Monoclinic K4InI3Br2 from first principles

This crystal was derived from K4InBr5 (I4/m; itself a constructed crystal) by replacing 60% of the Br by I in an ordered pattern.

The geometry is from r2SCAN (our DFT code, 500 eV cutoff) under symmetry constraints. Single-point runs followed with the hybrid HSE06 (VASP). Values from PBEsol (our DFT code) follow a separate relaxation.

Computing times, on virtual CPUs of a shared AMD EPYC server
Method | k-points | One run
r2SCAN (our DFT code) | 5×5×5 | 2 min on 1 CPU
PBEsol (our DFT code) | 5×5×5 | 68 s on 1 CPU
SCAN (GPAW) | 5×5×5 | not given
SCAN0 (VASP) | 3×3×3 | not given
HSE06 (VASP) | 3×3×3 | not given
One run is the wall time to compute the 10-atom cell from scratch, at fixed geometry with those k-points, plus any analysis of its bands, orbitals and charges, which differs between methods.

Spin-orbit coupling is left out of the properties listed below, though the crystal holds I. The formation energy's elemental references include the Br2 molecule and the I2 molecule.

The crystal is monoclinic (C2/m). Its primitive cell in POSCAR format:
K4InI3Br2
1.0
-5.4365 5.4464 3.4519
5.4365 -5.4464 3.4519
5.461 5.4709 -3.4519
K I Br In
4 3 2 1
Direct
0.2041 0.3875 0.5915
0.7959 0.6125 0.4085
0.595 0.1846 0.7796
0.405 0.8154 0.2204
0.5 0.5 0
0.1034 0.6966 0.8001
0.8966 0.3034 0.1999
0.2996 0.1012 0.4008
0.7004 0.8988 0.5992
0 0 0

Property | Method and value
Band gap (eV) | r2SCAN gives 3.03, HSE06 gives 3.38, PBEsol gives 2.58
Formation energy (eV/atom) | r2SCAN gives −1.672, PBEsol gives −1.487
Volume per atom (Å³) | r2SCAN gives 41.07, PBEsol gives 39.42
Bulk modulus (GPa) | PBEsol gives 14

In r2SCAN the gap is direct; the valence edge is mainly I p and In s; the conduction edge is mainly In p. SCAN0 typically makes a semiconductor's gap 0.7 eV too wide. The hybrid SCAN0 in the program VASP disagrees on the band gap, giving 4.33 eV.

At 0 K, r2SCAN finds a vibration that is very soft or unstable. Its r2SCAN energy of mixing from K4InBr5 and K4InI5 in the I4/m structure is +8 meV/atom.